Relaxed structures from a DFT study of one Ca atom on free-standing pristine hexagonal bilayer SiO2

They can include metastable forms and reference structures, such as a clean host or a free molecule. Learned potentials proposed many of the starting structures, and made any amorphous part.

A slab (CaO56Si28), relaxed in r2SCAN+rVV10:
85
Lattice="13.1546 4.5569 0 -10.5236 9.1137 0 0 0 18" pbc="T T F"
O -1.333 2.307 6.52
O 1.306 2.262 6.519
O 3.935 2.304 6.504
O -5.236 4.557 6.528
O 0.025 4.56 6.503
O 5.291 4.558 6.528
O 10.541 4.557 6.519
O -6.588 6.812 6.504
O -1.33 6.814 6.527
O 3.93 6.809 6.528
O 9.19 6.814 6.503
O -3.96 6.858 6.527
O 1.3 6.859 6.528
O 6.56 6.862 6.527
O -7.86 9.114 6.52
O -2.606 9.113 6.527
O 2.657 9.11 6.504
O -3.961 11.369 6.528
O -1.332 11.413 6.504
O 1.297 11.364 6.52
O 3.936 11.408 6.519
Si 2.634 1.521 7.043
Si -0.001 3.042 7.043
Si 10.518 6.079 7.043
Si -7.89 7.592 7.043
Si 2.63 10.628 7.043
Si -0.005 12.15 7.043
Si 5.259 3.037 7.058
Si -5.265 6.078 7.057
Si -0.002 6.074 7.057
Si 5.261 6.076 7.064
Si -2.632 7.595 7.063
Si 2.63 7.597 7.058
Si 7.893 7.594 7.057
Si -2.63 10.633 7.058
O 2.669 1.54 8.661
O 5.248 3.031 8.673
O 0.001 3.082 8.661
O -5.275 6.083 8.672
O -0.001 6.062 8.672
O 5.261 6.076 8.676
O 10.485 6.099 8.661
O -7.857 7.571 8.661
O -2.632 7.595 8.676
O 2.63 7.609 8.673
O 7.904 7.587 8.672
O -2.62 10.64 8.673
O 2.628 10.588 8.661
O -0.04 12.132 8.662
Si 2.643 1.522 10.256
Si 5.259 3.038 10.282
Si 0.003 3.05 10.256
Si -5.264 6.076 10.281
Si -0.001 6.075 10.281
Si 5.261 6.076 10.286
Si 10.514 6.086 10.256
Si -7.885 7.585 10.256
Si -2.632 7.595 10.285
Si 2.631 7.596 10.282
Si 7.892 7.594 10.281
Si -2.631 10.633 10.282
Si 2.626 10.62 10.256
Si -0.014 12.149 10.257
O -1.27 2.205 10.842
O 1.277 2.206 10.842
O 3.944 2.263 10.833
O 6.578 2.283 10.82
O 0.003 4.548 10.833
O 5.24 4.555 10.824
O 10.604 4.56 10.843
O -6.588 6.836 10.833
O -3.955 6.843 10.823
O -1.32 6.825 10.824
O 1.317 6.831 10.82
O 6.589 6.818 10.824
O 9.221 6.842 10.833
O 3.954 6.855 10.824
O -7.98 9.11 10.842
O -2.622 9.116 10.824
O 2.617 9.123 10.833
O 7.887 9.113 10.82
O -1.311 11.4 10.833
O 1.355 11.469 10.842
O 3.902 11.461 10.842
Ca -0.001 0 11.497

A slab (CaO56Si28), relaxed in r2SCAN+rVV10:
85
Lattice="13.1546 4.5569 0 -10.5236 9.1137 0 0 0 18" pbc="T T F"
O 1.276 2.248 5.151
O -1.355 2.273 5.152
O 3.907 2.273 5.152
O -0.018 4.539 5.152
O 5.244 4.539 5.152
O 10.506 4.539 5.153
O -6.617 6.805 5.153
O -3.986 6.831 5.153
O -1.355 6.805 5.152
O 1.276 6.83 5.152
O 3.907 6.805 5.152
O 6.538 6.831 5.152
O 9.169 6.805 5.153
O -7.911 9.096 5.152
O -2.648 9.096 5.153
O 2.613 9.096 5.152
O 7.875 9.096 5.153
O -3.986 11.362 5.152
O -1.355 11.388 5.153
O 1.276 11.362 5.153
O 3.907 11.387 5.153
Si 2.599 1.501 5.688
Si -0.032 3.02 5.688
Si 5.23 3.02 5.688
Si -5.294 6.058 5.69
Si -0.032 6.058 5.688
Si 5.23 6.058 5.688
Si 10.491 6.058 5.689
Si -7.925 7.577 5.689
Si -2.663 7.577 5.689
Si 2.599 7.577 5.688
Si 7.861 7.577 5.689
Si -2.663 10.615 5.689
Si 2.599 10.615 5.69
Si -0.032 12.134 5.69
O 2.598 1.501 7.3
O -0.032 3.02 7.3
O 5.23 3.02 7.3
O -5.294 6.059 7.301
O -0.033 6.058 7.3
O 5.23 6.058 7.3
O 10.492 6.058 7.301
O -7.925 7.578 7.301
O -2.663 7.577 7.301
O 2.599 7.577 7.3
O 7.86 7.577 7.301
O -2.664 10.616 7.301
O 2.598 10.615 7.301
O -0.032 12.134 7.301
Si 2.599 1.5 8.911
Si -0.033 3.02 8.911
Si 5.231 3.02 8.911
Si -5.294 6.059 8.913
Si -0.033 6.059 8.911
Si 5.231 6.059 8.911
Si 10.491 6.058 8.912
Si -7.925 7.577 8.913
Si -2.663 7.578 8.913
Si 2.599 7.578 8.911
Si 7.861 7.578 8.913
Si -2.663 10.615 8.913
Si 2.599 10.616 8.913
Si -0.032 12.134 8.913
O -1.346 2.258 9.449
O 1.285 2.264 9.449
O 3.916 2.258 9.448
O -0.036 4.539 9.448
O 5.226 4.539 9.449
O 10.488 4.539 9.449
O -6.608 6.821 9.449
O -3.977 6.815 9.449
O -1.346 6.821 9.449
O 1.285 6.814 9.448
O 3.916 6.821 9.449
O 6.547 6.815 9.449
O 9.178 6.821 9.449
O -7.929 9.096 9.449
O -2.666 9.096 9.449
O 2.595 9.096 9.449
O 7.857 9.096 9.449
O -3.977 11.377 9.45
O -1.346 11.372 9.449
O 1.285 11.378 9.449
O 3.916 11.371 9.449
Ca 2.608 4.524 12.849
